Relaxed structures: P63/mmc Er(10-10) on C2/c SrGa4O7(100)

5 cells of Er(10-10) on 2 of SrGa4O7(100), with [0001] along [001]; the film is strained by +3.4% and +3.3% in the plane and −2.4% along its normal. The learned potential PET-MAD placed the film on the substrate, for up to three pairs of terminations. DFT then relaxed up to 6 Å on each side of the interface, with the rest of the substrate held and the rest of the film rigid, and the same atoms of each slab alone.

The interface (Er40Ga48O84Sr12), relaxed in r2SCAN+rVV10:
184
Lattice="5.7054 0 0 0 18.4272 0 0 0 43.2" pbc="T T F"
O 1.143 0.015 6.84
O 1.143 9.229 6.84
O 3.999 9.194 6.836
O 3.999 18.407 6.836
Sr 2.345 2.214 7.17
Sr 5.206 6.998 7.17
Sr 2.345 11.427 7.17
Sr 5.206 16.212 7.17
Ga 5.363 0.55 7.941
Ga 2.516 8.66 7.933
Ga 5.363 9.763 7.941
Ga 2.516 17.873 7.933
O 0.07 2.299 8.125
O 3.418 4.145 8.096
O 0.568 5.059 8.091
O 2.922 6.909 8.117
O 0.07 11.513 8.125
O 3.418 13.358 8.096
O 0.568 14.273 8.091
O 2.922 16.122 8.117
Ga 5.085 3.833 8.793
Ga 2.232 5.376 8.792
Ga 5.085 13.047 8.793
Ga 2.232 14.59 8.792
O 3.035 0.829 9.077
O 0.172 8.378 9.082
O 3.035 10.043 9.077
O 0.172 17.591 9.082
O 4.872 4.059 10.623
O 2.019 5.159 10.622
O 4.872 13.272 10.623
O 2.019 14.372 10.622
Ga 3.149 0.813 10.905
Ga 0.296 8.399 10.908
Ga 3.149 10.026 10.905
Ga 0.296 17.613 10.908
O 4.816 0.436 11.588
O 2.521 2.38 11.604
Ga 3.211 4.026 11.552
Ga 0.359 5.19 11.553
O 5.373 6.834 11.61
O 1.963 8.777 11.588
O 4.816 9.65 11.588
O 2.521 11.593 11.604
Ga 3.211 13.239 11.552
Ga 0.359 14.403 11.553
O 5.373 16.047 11.61
O 1.963 17.991 11.588
Sr 0.634 1.728 13.094
O 0.634 4.276 13.094
O 3.487 4.937 13.094
Sr 3.487 7.485 13.094
Sr 0.634 10.942 13.094
O 0.634 13.49 13.094
O 3.487 14.151 13.094
Sr 3.487 16.699 13.094
O 2.158 0.436 14.601
Ga 3.885 4.05 14.641
Ga 1.033 5.164 14.641
O 5.011 8.777 14.601
O 2.158 9.65 14.601
Ga 3.885 13.263 14.641
Ga 1.033 14.377 14.641
O 5.011 17.991 14.601
O 4.531 2.369 14.658
O 1.678 6.844 14.658
O 4.531 11.583 14.658
O 1.678 16.058 14.658
Ga 3.818 0.814 15.275
Ga 0.966 8.399 15.275
Ga 3.818 10.028 15.275
Ga 0.966 17.613 15.275
O 2.22 4.017 15.536
O 5.073 5.197 15.536
O 2.22 13.23 15.536
O 5.073 14.41 15.536
O 3.724 0.59 17.131
O 0.871 8.624 17.131
O 3.724 9.804 17.131
O 0.871 17.837 17.131
Ga 2.125 3.793 17.392
Ga 4.978 5.421 17.392
Ga 2.125 13.006 17.392
Ga 4.978 14.635 17.392
Ga 2.058 0.557 18.026
O 1.413 2.237 18.01
O 4.265 6.976 18.01
Ga 4.911 8.657 18.026
Ga 2.058 9.77 18.026
O 1.413 11.451 18.01
O 4.265 16.19 18.01
Ga 4.911 17.87 18.026
O 3.785 4.17 18.066
O 0.933 5.043 18.066
O 3.785 13.384 18.066
O 0.933 14.257 18.066
O 5.309 0.331 19.573
Sr 5.309 2.879 19.573
Sr 2.457 6.335 19.573
O 2.457 8.883 19.573
O 5.309 9.544 19.573
Sr 5.309 12.092 19.573
Sr 2.457 15.549 19.573
O 2.457 18.097 19.573
O 4.118 14.155 20.887
O 0.596 16.23 20.941
O 1.288 4.245 21.029
O 1.171 13.459 20.988
Ga 2.848 0.543 21.117
O 3.485 2.213 21.067
O 4.069 5 21.053
O 0.57 7.059 21.093
O 3.421 11.329 21.098
Ga 5.687 17.9 21.117
Ga 5.421 8.635 21.157
Ga 2.628 9.709 21.19
Ga 2.836 12.984 21.509
Ga 0.022 5.414 21.672
Ga 5.675 14.71 21.661
Ga 2.885 3.764 21.805
O 1.224 0.487 22.061
O 0.905 9.848 22.072
O 4.055 17.877 22.083
O 3.804 8.611 22.186
O 2.935 13.354 23.286
O 0.094 5.269 23.508
O 0.023 14.991 23.538
O 3.175 3.786 23.641
Ga 0.354 10.702 23.593
O 0.168 12.503 23.817
Ga 1.283 18.414 23.89
Ga 3.409 7.849 24.013
Ga 3.979 17.881 23.983
Ga 4.371 13.74 24.395
Ga 1.556 13.937 24.386
Ga 4.177 5.209 24.503
Ga 1.369 6.056 24.646
O 1.075 1.755 24.693
O 4.768 10.387 24.988
O 1.525 10.422 25.066
Er 2.526 2.96 25.518
Er 5.665 16.059 25.594
Er 0.254 8.681 25.843
Er 5.326 1.317 26.123
Er 0.268 12.077 26.106
Er 3.158 10.238 26.408
Er 3.117 6.833 26.592
Er 2.69 17.587 26.568
O 0.505 17.909 26.725
O 3.263 1.236 26.922
Er 3.008 14.272 26.906
Er 0.072 4.86 27.007
O 4.455 8.704 27.618
O 4.313 16.004 27.556
Er 0.035 14.265 28.817
Er 0.067 17.595 28.799
Er 0.033 7.153 28.86
Er 0.04 10.433 28.908
Er 3.067 1.373 29.116
Er 0.243 2.968 29.239
Er 2.963 8.667 29.543
Er 2.973 5.008 29.59
Er 2.868 12.322 29.668
Er 2.946 16.063 29.683
Er 0.035 1.25 31.767
Er 0.035 4.935 31.767
Er 0.035 8.621 31.767
Er 0.035 12.306 31.767
Er 0.035 15.992 31.767
Er 2.888 3.096 32.779
Er 2.888 6.781 32.779
Er 2.888 10.467 32.779
Er 2.888 14.152 32.779
Er 2.888 17.837 32.779
Er 0.033 3.087 34.776
Er 0.033 6.772 34.776
Er 0.033 10.457 34.776
Er 0.033 14.143 34.776
Er 0.033 17.828 34.776
Er 2.884 1.247 35.8
Er 2.884 4.933 35.8
Er 2.884 8.618 35.8
Er 2.884 12.303 35.8
Er 2.884 15.989 35.8

The strained slab of P63/mmc Er(10-10) alone (Er40), relaxed in r2SCAN+rVV10:
40
Lattice="5.7054 0 0 0 18.4272 0 0 0 24" pbc="T T F"
Er 0.051 0.966 7.113
Er 0.051 4.651 7.113
Er 0.051 8.336 7.113
Er 0.051 12.022 7.113
Er 0.051 15.707 7.113
Er 2.904 2.808 8.114
Er 2.904 6.494 8.114
Er 2.904 10.179 8.114
Er 2.904 13.864 8.114
Er 2.904 17.55 8.114
Er 0.052 2.808 9.992
Er 0.052 6.494 9.992
Er 0.052 10.179 9.992
Er 0.052 13.865 9.992
Er 0.052 17.55 9.992
Er 2.905 0.966 11.016
Er 2.905 4.651 11.016
Er 2.905 8.337 11.016
Er 2.905 12.022 11.016
Er 2.905 15.708 11.016
Er 0.053 0.965 13.094
Er 0.053 4.651 13.094
Er 0.053 8.336 13.094
Er 0.053 12.021 13.094
Er 0.053 15.707 13.094
Er 2.906 2.811 14.107
Er 2.906 6.497 14.107
Er 2.906 10.182 14.107
Er 2.906 13.867 14.107
Er 2.906 17.553 14.107
Er 0.052 2.802 16.104
Er 0.052 6.487 16.104
Er 0.052 10.173 16.104
Er 0.052 13.858 16.104
Er 0.052 17.544 16.104
Er 2.902 0.963 17.128
Er 2.902 4.648 17.128
Er 2.902 8.334 17.128
Er 2.902 12.019 17.128
Er 2.902 15.704 17.128

The interface (Er40Ga48O84Sr12), relaxed in r2SCAN+rVV10:
184
Lattice="5.7054 0 0 0 18.4272 0 0 0 43.2" pbc="T T F"
O 3.527 9.06 6.537
O 3.527 18.274 6.537
Sr 4.581 6.844 6.95
Sr 4.581 16.057 6.95
O 3.481 4.676 7.448
O 3.481 13.889 7.448
O 5.555 2.338 7.503
O 5.555 11.551 7.503
Ga 4.614 0.867 7.644
Ga 4.614 10.081 7.644
O 0.439 5.246 7.7
O 0.439 14.459 7.7
Ga 2.163 8.857 7.846
Ga 2.163 18.071 7.846
Ga 4.971 3.895 8.164
Ga 4.971 13.109 8.164
Ga 2.101 5.417 8.346
O 2.631 7.177 8.329
O 0.29 8.779 8.299
Ga 2.101 14.631 8.346
O 2.631 16.39 8.329
O 0.29 17.993 8.299
O 3.082 0.997 8.763
O 3.082 10.21 8.763
O 4.805 3.959 10.072
O 1.937 4.927 10.123
O 4.805 13.173 10.072
O 1.937 14.141 10.123
Ga 0.311 8.374 10.257
Ga 0.311 17.588 10.257
Ga 3.169 0.825 10.576
Ga 3.169 10.039 10.576
O 5.331 6.785 10.816
O 5.331 15.998 10.816
Ga 0.287 5.108 10.983
O 1.915 8.768 11.046
Ga 0.287 14.321 10.983
O 1.915 17.982 11.046
O 4.846 0.33 11.063
Ga 3.206 3.977 11.06
O 4.846 9.543 11.063
Ga 3.206 13.191 11.06
O 2.66 2.317 11.433
O 2.66 11.53 11.433
Sr 0.634 1.728 12.574
O 0.634 4.276 12.574
O 3.487 4.937 12.574
Sr 3.487 7.485 12.574
Sr 0.634 10.942 12.574
O 0.634 13.49 12.574
O 3.487 14.151 12.574
Sr 3.487 16.699 12.574
O 2.158 0.436 14.081
O 4.531 2.369 14.137
Ga 3.885 4.05 14.121
Ga 1.033 5.164 14.121
O 1.678 6.844 14.137
O 5.011 8.777 14.081
O 2.158 9.65 14.081
O 4.531 11.583 14.137
Ga 3.885 13.263 14.121
Ga 1.033 14.377 14.121
O 1.678 16.058 14.137
O 5.011 17.991 14.081
Ga 3.818 0.814 14.754
Ga 0.966 8.399 14.754
Ga 3.818 10.028 14.754
Ga 0.966 17.613 14.754
O 2.22 4.017 15.016
O 5.073 5.197 15.016
O 2.22 13.23 15.016
O 5.073 14.41 15.016
O 3.724 0.59 16.611
O 0.871 8.624 16.611
O 3.724 9.804 16.611
O 0.871 17.837 16.611
Ga 2.125 3.793 16.872
Ga 4.978 5.421 16.872
Ga 2.125 13.006 16.872
Ga 4.978 14.635 16.872
Ga 2.058 0.557 17.506
O 1.413 2.237 17.489
O 3.785 4.17 17.546
O 0.933 5.043 17.546
O 4.265 6.976 17.489
Ga 4.911 8.657 17.506
Ga 2.058 9.77 17.506
O 1.413 11.451 17.489
O 3.785 13.384 17.546
O 0.933 14.257 17.546
O 4.265 16.19 17.489
Ga 4.911 17.87 17.506
O 5.309 0.331 19.052
Sr 5.309 2.879 19.052
Sr 2.457 6.335 19.052
O 2.457 8.883 19.052
O 5.309 9.544 19.052
Sr 5.309 12.092 19.052
Sr 2.457 15.549 19.052
O 2.457 18.097 19.052
O 1.212 13.446 20.432
O 1.215 4.195 20.48
O 4.032 5.026 20.528
O 3.521 11.46 20.512
O 4.056 14.27 20.542
Ga 2.752 0.589 20.603
Ga 0.085 8.699 20.605
Ga 2.91 9.784 20.572
Ga 5.649 17.874 20.593
O 3.51 2.221 20.759
O 0.726 16.258 20.814
O 0.739 7.001 20.963
Ga 2.836 13.01 21.134
Ga 5.672 5.32 21.223
Ga 0.013 14.623 21.183
Ga 2.825 3.828 21.294
O 3.919 17.731 21.365
O 4.129 8.719 21.537
O 1.079 0.631 21.558
O 1.305 9.792 21.597
O 2.788 13.018 22.984
O 0.08 14.318 23.032
O 2.7 4.395 23.096
O 0.003 4.986 23.099
Ga 3.732 17.326 23.133
Ga 0.887 0.729 23.417
Ga 4.206 8.783 23.392
Ga 1.275 10.266 23.44
Sr 1.436 7.004 23.466
Ga 1.245 13.179 23.978
O 3.437 15.717 23.952
O 5.178 18.086 24.023
O 3.753 7.115 24.067
O 0.178 8.945 24.11
O 3.029 10.07 24.072
Ga 4.153 13.915 24.061
O 2.42 18.29 24.055
Ga 1.228 3.887 24.152
Ga 4.18 5.126 24.294
O 0.32 11.625 24.259
O 0.659 2.184 24.447
Sr 0.987 16.217 24.453
O 1.673 14.068 25.549
Er 4.154 11.207 25.65
Er 3.772 0.004 25.966
O 1.604 3.991 26
Er 3.928 7.331 26.326
Er 3.532 14.92 26.581
Er 0.93 2.015 26.84
Er 3.723 3.842 26.803
Er 1.068 9.179 27.199
Er 1.005 5.65 27.324
Er 0.844 13.065 27.281
Er 0.831 16.972 27.733
Er 3.932 9.432 29.072
Er 3.813 1.762 29.179
Er 3.756 12.97 29.261
Er 3.855 5.771 29.387
Er 3.734 16.773 29.359
Er 0.975 3.787 30.147
Er 1.013 7.573 30.245
Er 0.99 11.149 30.22
Er 0.937 14.843 30.228
Er 0.952 0.177 30.396
Er 3.823 0.133 32.297
Er 3.823 3.818 32.297
Er 3.823 7.504 32.297
Er 3.823 11.189 32.297
Er 3.823 14.875 32.297
Er 0.97 1.979 33.31
Er 0.97 5.664 33.31
Er 0.97 9.35 33.31
Er 0.97 13.035 33.31
Er 0.97 16.721 33.31
Er 3.821 1.97 35.307
Er 3.821 5.655 35.307
Er 3.821 9.34 35.307
Er 3.821 13.026 35.307
Er 3.821 16.711 35.307
Er 0.966 0.13 36.331
Er 0.966 3.816 36.331
Er 0.966 7.501 36.331
Er 0.966 11.187 36.331
Er 0.966 14.872 36.331
